Relaxed structures: R-3m GaGeTe(0001) on Fd-3m Ge(111)

1 cell of GaGeTe(0001) on 1 of Ge(111), with [2-1-10] along [10-1]; the film is strained by −1.3% and −1.3% in the plane and +0.9% along its normal. The learned potential PET-MAD placed the film on the substrate, for up to three pairs of terminations. DFT then relaxed up to 6 Å on each side of the interface, with the rest of the substrate held and the rest of the film rigid, and the same atoms of each slab alone.

The interface (4 Ga, 18 Ge, 1 H and 4 Te atoms), relaxed in r2SCAN+rVV10:
27
Lattice="4.0008 0 0 -2.0004 3.4648 0 0 0 60.48" pbc="T T F"
H 2.011 1.156 7.875
Ge 2.009 1.157 9.416
Ge 0.008 2.312 10.195
Ge 0.007 2.311 12.64
Ge 0.007 0.001 13.463
Ge 0 0 15.912
Ge 2 1.155 16.728
Ge 2 1.155 19.178
Ge 0 2.31 19.995
Ge 0 2.31 22.445
Ge 0 0 23.262
Ge -1.986 3.456 25.723
Ge 2.015 1.146 26.547
Ge 2.005 1.153 29.014
Ge 0.002 2.309 29.832
Te 3.943 0.037 32.404
Ga 1.945 1.19 33.718
Ge 1.964 1.179 36.152
Ge -0.037 2.334 36.972
Ga -0.038 2.334 39.394
Te 3.962 0.024 40.68
Te -0.036 2.335 44.277
Ga 3.965 0.025 45.562
Ge 3.964 0.024 47.984
Ge 1.964 1.18 48.818
Ga 1.964 1.187 51.239
Te -0.035 2.343 52.522

The strained slab of R-3m GaGeTe(0001) alone (4 Ga, 4 Ge and 4 Te atoms), relaxed in r2SCAN+rVV10:
12
Lattice="4.0008 0 0 -2.0004 3.4648 0 0 0 33.6" pbc="T T F"
Te 3.993 0.004 6.768
Ga 1.993 1.16 8.05
Ge 1.991 1.16 10.475
Ge -0.011 2.316 11.294
Ga -0.012 2.316 13.716
Te 3.988 0.006 15.002
Te -0.01 2.317 18.599
Ga 3.99 0.007 19.884
Ge 3.99 0.006 22.306
Ge 1.99 1.162 23.14
Ga 1.99 1.169 25.561
Te -0.009 2.325 26.843
